Relaxed crystal structures

ZrCoSb (F-43m), relaxed in r2SCAN:
{"group": "F-43m", "cell": {"a": 6.066}, "sites": [["Zr", "4a", 0, 0, 0], ["Co", "4c", 0.25, 0.25, 0.25], ["Sb", "4b", 0.5, 0.5, 0.5]]}
